Relaxed point defects in RbBS2 (R-3c)

Each is one defect in a periodic cell, named by the atoms that it adds and removes. Nearby atoms may have rearranged, and its site needn't be the most stable one. Unless it was free, the lattice is the bulk crystal's, which may come from another functional.

One S vacancy (B12Rb12S23, charge +2), loosely relaxed in r2SCAN:
47
Lattice="-7.9922 -4.6143 5.9765 0 9.2286 5.9765 -7.9922 4.6143 -5.9765" pbc="T T T"
S -7.025 2.943 -3.769
B -8.981 3.027 -3.768
S -9.875 4.611 -3.737
B -6.817 4.606 -3.73
B -8.975 6.191 -3.7
S -7.018 6.269 -3.693
Rb -11.401 1.58 -0.877
Rb -8.935 9.229 -0.746
Rb -3.405 3.031 -0.61
S -6.1 4.661 0.553
S -6.092 1.571 0.656
S -8.853 2.972 0.734
B -7.024 3.078 0.661
S -11.538 4.503 0.748
B -9.764 4.563 0.738
S -8.95 6.206 0.719
B -7.118 6.182 0.667
S -6.276 7.744 0.687
Rb -8.558 0.001 2.242
Rb -3.64 6.288 2.237
Rb -11.633 7.555 2.246
S -9.735 10.713 2.18
S -1.73 3.123 2.305
S -3.547 9.34 3.732
S -6.091 -1.572 3.828
Rb -4.459 1.55 3.773
Rb -12.386 3.217 3.774
S -14.269 6.098 3.797
Rb -7.121 9.079 3.764
S -14.092 9.181 3.928
S -9.81 1.518 5.129
S -7.081 2.995 5.097
B -8.908 3.05 5.157
S -9.863 4.61 5.234
B -6.224 4.612 5.231
S -4.453 4.615 5.231
B -8.908 6.17 5.306
S -9.807 7.704 5.332
S -7.081 6.229 5.364
Rb -7.116 0.146 6.693
Rb -12.394 6.011 6.688
Rb -4.461 7.676 6.685
S -8.951 3.021 9.742
B -9.765 4.664 9.72
S -8.853 6.255 9.721
B -7.119 3.046 9.792
B -7.024 6.15 9.797

One S vacancy (B12Rb12S23, charge -2), relaxed in r2SCAN:
47
Lattice="-7.9922 -4.6143 5.9765 0 9.2286 5.9765 -7.9922 4.6143 -5.9765" pbc="T T T"
B -8.69 5.773 -3.788
B -8.789 4.167 -3.425
S -7.036 3.402 -3.346
S -10.088 2.891 -3.089
Rb -8.66 8.397 -1.43
Rb -3.684 2.92 -0.891
Rb -11.736 1.611 -0.59
S -6.162 4.617 0.736
S -6.254 1.514 0.766
B -7.128 3.058 0.804
S -8.954 3.019 0.89
B -9.801 4.642 0.907
S -11.579 4.658 0.896
B -7.092 6.192 0.903
S -6.203 7.728 0.866
S -8.909 6.238 1.083
S -1.828 2.591 1.758
S -14.847 1.695 2.103
Rb -8.836 -0.048 2.214
Rb -3.539 6.013 2.194
Rb -11.732 7.698 2.197
S -12.101 0.046 2.304
B -13.899 0.166 2.348
S -6.278 -1.674 3.59
S -3.654 9.097 3.555
Rb -3.921 1.092 3.66
S -14.255 6.007 3.727
Rb -7.507 9.575 3.656
Rb -12.349 2.997 3.813
S -1.018 7.464 3.878
S -7.024 3.006 5.086
B -6.156 4.617 5.116
S -7.032 6.243 5.062
S -9.808 7.693 5.125
B -8.854 3.058 5.227
S -4.379 4.594 5.17
B -8.871 6.18 5.162
S -9.744 1.524 5.27
S -9.808 4.621 5.332
Rb -4.267 7.76 6.548
Rb -7.189 -0.101 6.564
Rb -12.588 6.356 6.746
S -8.998 6.065 9.466
B -7.184 6.035 9.65
B -9.874 4.463 9.652
B -7.188 2.907 9.801
S -6.233 4.478 9.861

One S vacancy (B12Rb12S23, charge +1, atomic moments summing to 0.5 μB), relaxed in r2SCAN:
47
Lattice="-7.9922 -4.6143 5.9765 0 9.2286 5.9765 -7.9922 4.6143 -5.9765" pbc="T T T"
B -8.927 3.037 -3.767
S -7.062 2.991 -3.78
S -9.857 4.612 -3.735
B -6.388 4.609 -3.732
B -8.925 6.186 -3.701
S -7.06 6.229 -3.685
Rb -11.413 1.603 -0.872
Rb -8.913 9.228 -0.747
Rb -3.419 3.007 -0.618
S -6.106 4.652 0.565
S -6.113 1.556 0.672
B -7.031 3.072 0.671
S -8.931 6.208 0.75
B -7.1 6.187 0.684
S -6.245 7.739 0.715
S -8.86 2.985 0.762
S -11.539 4.533 0.779
B -9.767 4.578 0.76
Rb -8.587 -0.001 2.241
Rb -3.616 6.234 2.23
S -9.774 10.731 2.188
S -1.778 3.106 2.297
Rb -11.609 7.607 2.254
Rb -7.165 9.153 3.737
S -3.547 9.309 3.701
S -6.113 -1.558 3.812
Rb -4.429 1.548 3.779
Rb -12.46 3.133 3.761
S -14.238 6.102 3.77
S -14.099 9.189 3.917
S -9.834 1.509 5.119
S -7.117 3.003 5.124
B -8.945 3.047 5.16
S -9.897 4.611 5.234
B -6.241 4.612 5.231
S -4.471 4.612 5.231
B -8.946 6.176 5.303
S -7.118 6.22 5.337
S -9.835 7.713 5.342
Rb -7.162 0.07 6.725
Rb -12.463 6.092 6.699
Rb -4.43 7.677 6.681
S -8.932 3.019 9.71
B -9.767 4.649 9.698
S -8.86 6.242 9.694
B -7.101 3.04 9.776
B -7.032 6.155 9.787

One S vacancy (B12Rb12S23, charge -1, atomic moments summing to 0.4 μB), loosely relaxed in r2SCAN:
47
Lattice="-7.9922 -4.6143 5.9765 0 9.2286 5.9765 -7.9922 4.6143 -5.9765" pbc="T T T"
B -8.622 5.795 -3.786
S -7.011 3.361 -3.373
B -8.732 4.165 -3.444
S -10.085 2.992 -3.12
Rb -8.724 8.527 -1.354
Rb -3.636 2.932 -0.851
Rb -11.71 1.609 -0.605
S -6.253 1.513 0.734
S -6.158 4.604 0.723
B -7.131 3.05 0.789
S -6.248 7.701 0.829
S -8.959 2.994 0.879
S -11.582 4.624 0.907
B -9.811 4.608 0.924
B -7.114 6.159 0.873
S -8.938 6.217 1.057
S -1.808 2.556 1.846
S -14.797 1.718 2.098
Rb -8.817 -0.051 2.221
Rb -3.571 6.046 2.19
Rb -11.742 7.672 2.195
S -12.107 0.032 2.305
B -13.892 0.154 2.339
S -6.276 -1.673 3.629
S -3.636 9.12 3.561
Rb -4.067 1.115 3.669
S -14.274 6.022 3.733
Rb -7.496 9.565 3.659
Rb -12.345 3.014 3.817
S -1.027 7.473 3.851
S -7.026 6.235 5.044
S -7.006 2.98 5.091
B -6.161 4.608 5.115
S -9.796 7.672 5.133
B -8.835 3.057 5.227
S -4.387 4.584 5.172
B -8.858 6.164 5.158
S -9.731 1.53 5.256
S -9.806 4.609 5.344
Rb -7.205 -0.102 6.577
Rb -4.348 7.746 6.562
Rb -12.558 6.334 6.735
S -8.993 6.085 9.471
B -9.861 4.481 9.627
B -7.177 6.035 9.663
B -7.189 2.927 9.789
S -6.22 4.482 9.865

One Rb vacancy (B12Rb11S24, charge -1), relaxed in r2SCAN:
47
Lattice="-7.9922 -4.6143 5.9765 0 9.2286 5.9765 -7.9922 4.6143 -5.9765" pbc="T T T"
B -9.016 3.058 -3.823
B -6.315 4.613 -3.739
B -9.015 6.173 -3.666
S -7.188 6.214 -3.548
Rb -3.386 3.176 -0.857
Rb -8.86 9.228 -0.757
Rb -11.377 1.439 -0.647
S -6.021 1.616 0.601
S -6.059 4.694 0.641
B -6.976 3.098 0.696
S -11.482 4.531 0.72
S -8.892 6.21 0.718
B -7.06 6.223 0.723
B -9.706 4.562 0.753
S -6.218 7.785 0.766
S -8.797 2.975 0.853
S -7.189 12.241 2.041
Rb -11.643 7.593 2.107
S -12.544 0.001 2.237
S -1.986 0.002 2.229
S -9.893 10.75 2.16
S -1.898 3.095 2.305
Rb -3.646 6.255 2.368
Rb -4.604 1.551 3.706
Rb -12.363 2.981 3.743
S -14.209 6.06 3.706
Rb -7.179 9.365 3.745
S -14.05 9.15 3.833
S -3.488 9.319 3.75
S -6.019 -1.614 3.869
S -7.079 6.201 4.936
B -8.913 6.166 5.049
S -9.803 7.68 4.951
S -9.862 4.613 5.226
B -6.215 4.614 5.221
S -4.443 4.615 5.221
B -8.91 3.061 5.401
S -9.8 1.546 5.49
S -7.075 3.024 5.508
Rb -7.174 -0.137 6.704
Rb -12.368 6.245 6.707
Rb -4.606 7.676 6.735
S -8.795 6.255 9.594
S -8.891 3.02 9.736
B -7.06 3.006 9.727
B -9.705 4.668 9.696
B -6.973 6.132 9.752

One B vacancy (B11Rb12S24, charge -3), relaxed in r2SCAN:
47
Lattice="-7.9922 -4.6143 5.9765 0 9.2286 5.9765 -7.9922 4.6143 -5.9765" pbc="T T T"
B -9.102 6.265 -3.453
S -7.478 6.389 -2.789
Rb -3.597 3.132 -0.941
Rb -8.673 9.197 -0.772
Rb -11.572 1.49 -0.58
S -6.169 1.529 0.596
S -8.871 3.02 0.631
B -7.049 3.067 0.677
B -9.731 4.636 0.776
S -6.075 4.605 0.81
S -11.499 4.65 0.781
B -7.023 6.174 0.847
S -6.117 7.687 0.882
S -8.848 6.23 0.951
S -7.447 12.101 1.355
B -9.086 12.199 1.98
S -11.711 0.01 2.226
Rb -8.658 -0.012 2.226
S -2.173 3.102 2.174
Rb -11.542 7.727 2.164
S -2.014 0 2.252
Rb -3.548 6.124 2.314
S -10.151 10.74 2.288
Rb -7.287 9.584 3.505
S -14.114 6.151 3.594
Rb -12.413 2.683 3.698
S -3.51 9.197 3.694
Rb -4.507 1.503 3.765
S -6.169 -1.535 3.879
S -7.017 6.209 4.998
S -9.695 7.702 5.01
B -8.853 6.162 5.078
S -9.823 4.612 5.226
B -6.151 4.614 5.233
S -4.386 4.614 5.229
S -9.693 1.521 5.442
B -8.852 3.062 5.379
S -7.017 3.018 5.472
Rb -12.419 6.545 6.743
Rb -4.49 7.731 6.684
Rb -7.288 -0.374 6.946
S -8.855 2.992 9.552
B -7.028 3.049 9.623
B -9.734 4.591 9.694
S -6.079 4.618 9.652
S -8.873 6.207 9.829
B -7.051 6.157 9.783

One B vacancy (B11Rb12S24, charge -2, atomic moments summing to 0.6 μB), loosely relaxed in r2SCAN:
47
Lattice="-7.9922 -4.6143 5.9765 0 9.2286 5.9765 -7.9922 4.6143 -5.9765" pbc="T T T"
S -9.77 4.669 -3.778
B -8.717 3.122 -3.688
S -6.934 3.065 -3.621
B -9.009 6.382 -3.527
S -7.41 6.621 -2.839
Rb -3.852 3.068 -1
Rb -8.761 9.048 -0.955
Rb -11.553 1.576 -0.819
S -6.28 1.459 0.771
S -8.963 2.99 0.784
B -7.133 3.011 0.812
S -11.576 4.648 0.751
B -9.806 4.616 0.797
B -7.077 6.132 0.839
S -6.164 7.645 0.818
S -6.15 4.551 0.913
S -8.906 6.208 0.874
S -12.116 -0.029 2.034
S -2.157 3.12 2
Rb -8.887 -0.076 2.2
Rb -3.531 6.14 2.233
Rb -11.497 7.751 2.195
S -9.73 10.819 2.211
Rb -12.403 2.823 3.649
S -14.155 6.167 3.613
S -6.231 -1.507 3.701
Rb -4.43 1.517 3.707
S -3.565 9.186 3.674
Rb -7.155 9.338 3.658
S -9.81 4.593 5.127
B -8.851 6.156 5.144
S -9.737 7.681 5.117
S -9.71 1.499 5.248
B -8.845 3.038 5.244
S -4.374 4.61 5.239
S -7.017 6.212 5.183
B -6.143 4.603 5.259
S -7.014 2.995 5.372
Rb -12.512 6.271 6.647
Rb -4.297 7.698 6.706
Rb -7.253 -0.276 6.797
S -6.141 4.642 9.546
B -7.07 3.064 9.635
S -8.899 2.994 9.728
B -9.789 4.594 9.716
B -7.111 6.185 9.677
S -8.937 6.216 9.781

One interstitial S atom (B12Rb12S25, charge -2), relaxed in r2SCAN:
49
Lattice="-7.9922 -4.6143 5.9765 0 9.2286 5.9765 -7.9922 4.6143 -5.9765" pbc="T T T"
B -6.159 4.515 -3.923
B -8.833 6.12 -3.948
Rb -11.378 1.516 -0.753
Rb -9.003 9.018 -0.777
Rb -3.662 3.112 -0.72
S -6.281 7.742 0.715
S -11.599 4.588 0.755
S -6.189 1.548 0.897
S -6.176 4.638 0.91
S -8.948 3.001 0.954
B -9.821 4.582 0.977
B -7.118 6.18 0.958
S -8.963 6.213 1.117
B -7.109 3.074 1.537
S -1.828 -0.037 1.934
S -7.056 12.148 1.978
B -8.889 12.231 2.012
S -12.383 -0.135 2.141
S -14.991 1.528 2.055
S -1.699 3.045 2.109
Rb -11.869 7.665 2.092
S -9.806 10.724 2.119
Rb -3.548 6.235 2.155
Rb -8.75 -0.08 2.255
S -7.099 3.022 3.578
Rb -4.268 1.45 3.736
Rb -12.348 2.907 3.698
S -6.127 -1.679 3.808
S -3.581 9.247 3.778
Rb -7.136 9.325 3.783
S -14.298 6.004 3.876
B -15.144 7.552 3.962
S -0.994 7.558 3.962
S -14.149 9.086 4.114
S -7.028 6.145 4.684
S -9.76 4.593 4.79
B -8.844 6.165 4.841
B -6.286 4.345 4.902
B -8.596 3.041 4.984
S -4.423 4.496 5.008
S -9.755 7.712 5.039
S -9.659 1.506 5.141
S -7.227 3.422 6.313
Rb -7.095 0.111 6.644
Rb -12.197 6.025 6.631
Rb -4.622 7.507 6.635
S -8.891 6.164 9.84
B -9.805 4.577 9.852
B -7.061 6.051 9.894

One interstitial S atom (B12Rb12S25, charge -1, atomic moments summing to 0.6 μB), loosely relaxed in r2SCAN:
49
Lattice="-7.9922 -4.6143 5.9765 0 9.2286 5.9765 -7.9922 4.6143 -5.9765" pbc="T T T"
S -7.048 2.943 -3.793
B -8.88 3.004 -3.802
S -9.848 4.561 -3.822
B -6.182 4.56 -3.768
B -8.875 6.113 -3.783
S -7.043 6.178 -3.749
Rb -11.503 1.453 -0.783
Rb -3.451 3.1 -0.789
Rb -8.973 9.112 -0.768
S -8.857 2.936 0.541
S -6.113 1.504 0.584
B -7.024 3.02 0.593
S -6.093 4.6 0.597
S -11.521 4.498 0.707
B -9.749 4.53 0.691
B -7.089 6.133 0.7
S -6.237 7.684 0.699
S -8.92 6.159 0.809
S -12.405 -0.049 2.218
Rb -8.742 0.033 2.236
S -1.765 3.032 2.202
Rb -3.565 6.161 2.218
Rb -11.683 7.569 2.178
S -9.77 10.704 2.181
S -6.15 -1.633 3.712
Rb -4.404 1.503 3.718
Rb -12.34 2.976 3.747
Rb -7.165 9.155 3.676
S -3.561 9.232 3.74
S -14.263 6.033 3.845
S -7.247 3.203 3.924
S -0.967 7.565 3.88
S -14.123 9.124 3.892
S -7.093 6.203 5.139
S -9.709 1.521 5.24
B -8.707 3.079 5.22
B -6.336 4.435 5.159
S -4.485 4.514 5.157
S -9.862 4.617 5.191
B -8.915 6.175 5.174
S -9.815 7.728 5.184
S -7.198 3.266 6.471
Rb -4.448 7.53 6.646
Rb -7.125 -0.047 6.662
Rb -12.342 6.139 6.722
S -8.891 6.179 9.624
B -9.785 4.58 9.733
B -7.065 6.079 9.725
B -7.125 2.967 9.832

One interstitial Rb atom (B12Rb13S24, charge +1), loosely relaxed in r2SCAN:
49
Lattice="-7.9922 -4.6143 5.9765 0 9.2286 5.9765 -7.9922 4.6143 -5.9765" pbc="T T T"
B -8.851 3.031 -3.292
B -6.198 4.653 -3.295
B -8.928 6.15 -3.292
S -7.011 3.005 -3.207
S -9.862 4.566 -3.202
S -7.094 6.261 -3.201
Rb -11.601 1.515 -0.819
Rb -3.5 3.035 -0.823
Rb -8.864 9.289 -0.822
S -8.911 2.992 0.534
S -6.122 4.623 0.535
S -8.931 6.227 0.534
S -6.182 1.534 0.634
B -7.08 3.06 0.567
S -11.554 4.592 0.634
B -9.784 4.603 0.567
B -7.099 6.174 0.567
S -6.228 7.714 0.636
Rb -8.841 0.179 2.25
Rb -11.403 7.569 2.25
S -12.469 0.062 2.301
S -1.815 3.015 2.3
Rb -3.72 6.09 2.251
S -9.688 10.757 2.3
S -6.285 -1.533 3.664
Rb -4.581 1.656 3.711
Rb -12.253 3.134 3.71
S -14.168 6.211 3.663
Rb -7.138 9.048 3.71
S -3.509 9.158 3.661
S -9.753 1.507 5.325
S -4.423 4.641 5.328
S -9.792 7.687 5.324
B -8.88 3.047 5.397
S -7.048 3.002 5.434
S -9.855 4.599 5.431
B -6.193 4.624 5.398
B -8.896 6.161 5.396
S -7.064 6.236 5.43
Rb -7.993 -4.606 5.972
Rb -7.114 -0.065 6.786
Rb -12.481 6.193 6.783
Rb -4.378 7.71 6.784
S -8.889 2.958 9.172
S -6.114 4.658 9.175
S -8.964 6.214 9.161
B -7.054 3.077 9.262
B -9.781 4.568 9.254
B -7.125 6.192 9.261

One interstitial B atom (B13Rb12S24, charge +3), loosely relaxed in r2SCAN:
49
Lattice="-7.9922 -4.6143 5.9765 0 9.2286 5.9765 -7.9922 4.6143 -5.9765" pbc="T T T"
S -7.122 6.04 -3.821
B -6.18 4.506 -3.581
B -8.934 5.944 -3.625
S -7.02 2.849 -3.401
S -9.877 4.351 -3.265
B -8.763 2.984 -3.24
Rb -8.843 8.957 -0.943
Rb -3.539 2.993 -0.694
Rb -12.037 1.657 -0.339
S -9 3.034 0.448
S -6.299 1.534 0.699
B -7.174 3.078 0.653
S -11.656 4.613 0.765
B -9.885 4.618 0.765
S -6.21 4.632 0.753
B -7.183 6.178 0.878
S -6.32 7.73 0.859
S -9.01 6.208 1.085
Rb -12.064 7.568 1.839
S -1.9 2.784 2.216
Rb -3.544 6.242 2.198
S -12.424 -0.157 2.385
Rb -8.84 0.268 2.453
S -9.799 10.5 2.614
S -6.185 -1.505 3.651
Rb -4.637 1.562 3.71
B -9.552 9.218 3.691
S -3.472 9.225 3.741
Rb -12.648 3.031 3.797
S -14.178 6.112 3.841
Rb -6.476 9.265 3.782
S -0.884 7.619 3.987
B -8.734 6.229 4.638
S -9.861 4.877 4.74
S -6.983 6.354 4.727
S -9.749 7.954 4.797
B -6.165 4.705 5.028
B -8.924 3.284 5.106
S -4.417 4.747 5.084
S -9.888 1.835 5.263
S -7.113 3.183 5.313
Rb -7.277 0.002 6.732
Rb -12.421 6.045 6.736
Rb -4.472 7.769 6.712
S -8.874 6.214 9.465
B -7.057 6.178 9.618
B -9.699 4.61 9.717
S -6.099 4.61 9.733
B -7.059 3.042 9.828

One interstitial B atom (B13Rb12S24, charge +2, atomic moments summing to 0.5 μB), loosely relaxed in r2SCAN:
49
Lattice="-7.9922 -4.6143 5.9765 0 9.2286 5.9765 -7.9922 4.6143 -5.9765" pbc="T T T"
S -7.145 6.083 -3.83
B -6.194 4.56 -3.556
B -8.959 5.96 -3.641
S -9.878 4.35 -3.38
B -8.788 2.947 -3.229
S -7.007 2.928 -3.219
Rb -8.916 9.016 -0.863
Rb -3.572 3.051 -0.701
Rb -11.818 1.577 -0.516
S -8.949 2.99 0.528
B -7.126 3.074 0.723
S -11.629 4.524 0.737
S -6.226 1.547 0.808
B -9.855 4.572 0.751
S -6.189 4.647 0.779
B -7.187 6.183 0.849
S -6.339 7.742 0.834
S -9.019 6.189 0.99
Rb -12.085 7.487 1.845
S -1.914 2.818 2.226
Rb -3.591 6.261 2.224
S -12.43 -0.064 2.343
Rb -8.835 0.245 2.468
S -9.711 10.484 2.47
B -9.598 8.925 3.282
S -6.172 -1.525 3.708
Rb -4.575 1.51 3.767
Rb -12.623 3.076 3.756
S -14.252 6.088 3.81
Rb -6.538 9.315 3.846
S -3.502 9.266 3.751
S -0.929 7.627 3.937
S -6.965 6.298 4.63
B -8.747 6.327 4.708
S -9.867 4.958 4.92
S -9.439 8.125 4.859
B -6.184 4.664 4.995
B -8.972 3.324 5.149
S -4.429 4.655 5.069
S -9.936 1.864 5.283
S -7.155 3.156 5.29
Rb -7.322 -0.011 6.724
Rb -12.513 6.151 6.735
Rb -4.465 7.646 6.723
S -8.882 6.239 9.583
B -9.732 4.635 9.742
S -6.125 4.589 9.744
B -7.063 6.171 9.681
B -7.104 3.033 9.806

S in place of one Rb atom (B12Rb11S25, charge +1), loosely relaxed in r2SCAN:
48
Lattice="-7.9922 -4.6143 5.9765 0 9.2286 5.9765 -7.9922 4.6143 -5.9765" pbc="T T T"
B -8.905 3.04 -3.733
S -7.081 2.987 -3.718
S -9.858 4.608 -3.745
B -6.211 4.602 -3.734
B -8.9 6.174 -3.745
S -7.076 6.22 -3.745
Rb -3.309 3.225 -0.901
Rb -8.784 9.238 -0.765
Rb -11.273 1.37 -0.583
S -9.005 5.995 0.567
S -6.231 7.348 0.564
B -7.181 5.872 0.659
S -6.288 4.245 0.786
S -11.689 4.485 0.854
B -9.93 4.483 0.992
B -7.377 2.893 1.274
S -6.513 1.274 1.361
S -9.141 2.927 1.603
S -12.439 -0.016 2.238
S -1.805 3.091 2.221
Rb -11.581 7.685 2.171
S -9.808 10.741 2.246
Rb -3.616 6.145 2.291
S -7.757 0.196 2.683
S -6.457 -1.309 3.236
Rb -7.125 9.052 3.435
S -3.7 9.359 3.608
Rb -12.272 2.892 3.782
S -14.23 6.482 3.852
Rb -4.19 1.575 3.984
S -9.698 7.682 4.971
B -8.824 6.161 5.131
S -6.985 2.996 5.24
S -9.777 4.604 5.242
B -6.121 4.608 5.231
S -4.343 4.611 5.226
S -6.988 6.218 5.227
B -8.82 3.049 5.344
S -9.705 1.531 5.502
Rb -4.196 7.65 6.463
Rb -12.294 6.319 6.643
Rb -7.111 0.136 6.98
S -9.158 6.352 8.881
B -7.387 6.333 9.142
B -9.931 4.767 9.44
S -6.28 4.952 9.49
B -7.187 3.342 9.695
S -9.009 3.243 9.832

S in place of one Rb atom (B12Rb11S25, charge -1), loosely relaxed in r2SCAN:
48
Lattice="-7.9922 -4.6143 5.9765 0 9.2286 5.9765 -7.9922 4.6143 -5.9765" pbc="T T T"
B -9.031 3.022 -3.842
B -6.337 4.576 -3.754
S -9.999 4.576 -3.732
B -9.038 6.133 -3.662
S -7.213 6.166 -3.496
Rb -3.368 3.152 -0.876
Rb -8.921 9.247 -0.804
Rb -11.367 1.364 -0.66
S -6.123 4.689 0.444
S -6.039 1.615 0.588
B -7.01 3.086 0.63
S -8.963 6.178 0.62
B -7.135 6.209 0.597
S -11.528 4.466 0.699
B -9.754 4.523 0.711
S -6.305 7.776 0.666
S -8.822 2.952 0.859
S -7.207 12.214 1.955
Rb -11.669 7.519 2.141
S -9.905 10.716 2.147
S -12.566 -0.024 2.235
S -1.908 3.061 2.27
Rb -4.041 6.22 2.536
Rb -4.635 1.545 3.72
Rb -12.391 2.976 3.746
S -14.267 5.982 3.67
S -3.523 9.293 3.691
Rb -7.147 9.365 3.691
S -6.019 -1.717 3.833
S -14.107 9.054 3.877
S -9.273 1.559 4.103
S -6.994 6.121 4.755
B -8.837 6.101 4.93
S -9.712 7.634 4.882
S -9.791 4.579 5.159
B -6.135 4.574 5.249
B -8.791 3.001 5.274
S -4.36 4.598 5.334
S -6.97 3.042 5.714
S -9.746 1.609 6.154
Rb -12.315 6.246 6.638
Rb -7.077 -0.244 6.655
Rb -4.647 7.669 6.734
S -8.948 2.956 9.47
S -8.816 6.193 9.55
B -7.121 2.926 9.641
B -9.74 4.611 9.583
B -6.998 6.046 9.725

S in place of one Rb atom (B12Rb11S25, charge +2, atomic moments summing to 0.6 μB), loosely relaxed in r2SCAN:
48
Lattice="-7.9922 -4.6143 5.9765 0 9.2286 5.9765 -7.9922 4.6143 -5.9765" pbc="T T T"
S -9.846 4.613 -3.762
B -8.881 6.172 -3.771
S -7.057 6.225 -3.769
B -8.892 3.048 -3.719
S -7.068 2.984 -3.681
B -6.211 4.602 -3.727
Rb -3.377 3.168 -0.884
Rb -8.756 9.241 -0.769
Rb -11.312 1.408 -0.585
S -6.214 7.333 0.538
S -9.007 6.003 0.572
B -7.183 5.87 0.673
S -6.296 4.248 0.856
S -11.702 4.513 0.865
B -9.943 4.498 1.001
B -7.405 2.913 1.343
S -6.521 1.31 1.477
S -9.173 2.937 1.623
S -12.437 -0.018 2.249
S -1.78 3.092 2.185
Rb -11.582 7.708 2.165
Rb -3.591 6.133 2.264
S -9.793 10.749 2.267
S -7.876 0.098 2.507
S -6.503 -1.292 3.209
Rb -7.111 9.021 3.386
S -3.708 9.32 3.593
Rb -12.3 2.927 3.756
S -14.209 6.494 3.863
Rb -4.104 1.578 4.007
S -9.701 7.647 5.002
S -6.957 2.996 5.185
B -6.111 4.619 5.218
S -4.341 4.632 5.214
B -8.804 6.143 5.171
S -6.978 6.227 5.247
B -8.78 3.063 5.294
S -9.772 4.594 5.287
S -9.67 1.543 5.398
Rb -4.181 7.676 6.478
Rb -12.336 6.298 6.667
Rb -7.091 0.151 6.997
S -9.175 6.339 8.903
B -7.403 6.333 9.167
B -9.939 4.742 9.436
S -6.284 4.966 9.521
B -7.178 3.348 9.704
S -9.001 3.22 9.802

S in place of one B atom (B11Rb12S25, charge +1), loosely relaxed in r2SCAN:
48
Lattice="-7.9922 -4.6143 5.9765 0 9.2286 5.9765 -7.9922 4.6143 -5.9765" pbc="T T T"
S -7.168 6.182 -3.976
B -8.961 2.949 -3.685
B -8.944 6.051 -3.566
S -6.307 4.433 -3.166
S -9.792 4.484 -3.111
Rb -11.491 1.58 -0.805
Rb -8.909 9.207 -0.809
Rb -3.42 3.06 -0.668
S -6.134 1.573 0.63
S -6.102 4.66 0.632
S -8.878 3.009 0.722
B -7.049 3.091 0.668
S -11.544 4.584 0.728
B -9.773 4.61 0.73
S -8.927 6.236 0.736
B -7.096 6.199 0.686
S -6.234 7.747 0.67
S -7.226 12.097 1.705
Rb -8.65 0.015 2.211
Rb -3.616 6.256 2.227
Rb -11.604 7.615 2.233
S -9.837 10.668 2.165
S -12.413 -0.119 2.268
S -1.793 2.971 2.274
Rb -4.529 1.601 3.732
Rb -12.438 3.122 3.685
Rb -7.141 9.192 3.677
S -3.552 9.299 3.725
S -6.145 -1.539 3.784
S -14.235 6.12 3.756
S -9.844 4.671 5.095
S -9.789 1.572 5.155
B -8.898 3.106 5.171
S -7.07 3.069 5.235
S -4.427 4.676 5.236
B -8.895 6.233 5.241
B -6.197 4.682 5.265
S -9.797 7.76 5.26
S -7.07 6.292 5.355
Rb -7.148 0.109 6.719
Rb -12.354 6.063 6.682
Rb -4.363 7.765 6.729
S -8.935 3.017 9.705
B -7.103 3.056 9.738
B -9.772 4.647 9.687
S -8.882 6.249 9.655
B -7.053 6.167 9.736
S -6.112 4.595 9.806

Rb in place of one S atom (B12Rb13S23, charge +1), relaxed in r2SCAN:
48
Lattice="-7.9922 -4.6143 5.9765 0 9.2286 5.9765 -7.9922 4.6143 -5.9765" pbc="T T T"
B -5.95 4.744 -3.259
B -8.607 5.857 -3.257
S -6.829 6.363 -3.313
S -10.195 3.15 -3.092
S -7.08 3.328 -2.962
B -8.76 4.159 -2.966
Rb -8.935 8.959 -1.226
Rb -3.519 2.987 -0.742
Rb -11.675 1.45 -0.637
S -6.21 4.662 0.542
S -9.04 6.189 0.635
B -7.206 6.198 0.632
S -6.198 1.561 0.721
S -8.948 2.975 0.745
B -7.123 3.075 0.669
B -9.865 4.554 0.719
S -6.39 7.774 0.688
S -11.634 4.505 0.812
S -1.801 2.415 2.112
Rb -3.875 6.13 2.249
Rb -11.618 7.513 2.214
Rb -8.814 0.124 2.338
S -12.225 -0.025 2.372
S -3.582 9.134 3.645
S -6.306 -1.627 3.707
S -14.275 6.07 3.69
Rb -7.323 9.308 3.708
Rb -4.378 1.285 3.762
Rb -12.164 3.097 3.851
S -7.047 6.153 4.982
B -6.151 4.562 5.203
B -8.866 6.11 5.242
S -9.791 7.627 5.2
S -6.999 2.941 5.309
S -4.374 4.584 5.251
S -9.73 1.465 5.437
B -8.829 2.992 5.421
S -9.777 4.558 5.574
Rb -0.486 8.972 6.052
Rb -7.138 -0.152 6.729
Rb -4.652 7.716 6.679
Rb -12.53 6.233 6.771
S -8.962 2.898 9.089
B -9.854 4.51 9.226
S -8.997 6.136 9.168
B -7.143 2.961 9.349
B -7.175 6.1 9.387
S -6.206 4.539 9.473

Rb in place of one S atom (B12Rb13S23, charge +3), relaxed in r2SCAN:
48
Lattice="-7.9922 -4.6143 5.9765 0 9.2286 5.9765 -7.9922 4.6143 -5.9765" pbc="T T T"
Rb -8.239 4.41 -5.696
B -8.612 6.586 -3.318
B -6.232 4.633 -3.136
S -10.118 3.537 -2.994
S -6.985 3.024 -2.799
S -7.164 6.222 -2.496
B -8.689 3.319 -2.073
Rb -3.631 3.15 -1.086
Rb -11.682 1.361 -0.896
Rb -9.011 9.101 -0.909
S -8.743 3.123 -0.16
B -6.924 3.095 0.439
B -9.803 4.614 0.468
S -6.148 1.55 0.6
S -11.516 4.379 0.605
S -6.073 4.675 0.664
B -7.119 6.193 0.701
S -6.323 7.762 0.681
S -8.95 6.16 0.881
S -1.885 2.69 1.895
S -12.687 0.224 2.085
Rb -8.808 0.136 2.157
Rb -3.739 6.238 2.204
Rb -11.706 7.376 2.192
S -6.274 -1.624 3.606
Rb -4.518 1.391 3.687
S -14.354 6.041 3.695
Rb -7.103 8.941 3.695
S -3.636 9.217 3.705
Rb -12.207 3.209 3.771
B -6.169 4.492 5.238
S -4.387 4.492 5.213
S -7.043 6.1 5.169
S -9.775 7.607 5.19
S -9.772 1.422 5.274
S -7.042 2.884 5.268
B -8.875 6.071 5.289
B -8.874 2.954 5.351
S -9.816 4.518 5.532
Rb -7.082 -0.113 6.632
Rb -12.46 6.196 6.72
Rb -4.543 7.572 6.65
S -9.009 6.179 9.314
S -9.027 2.934 9.361
B -7.193 2.967 9.413
S -6.223 4.527 9.391
B -9.886 4.568 9.394
B -7.178 6.102 9.381
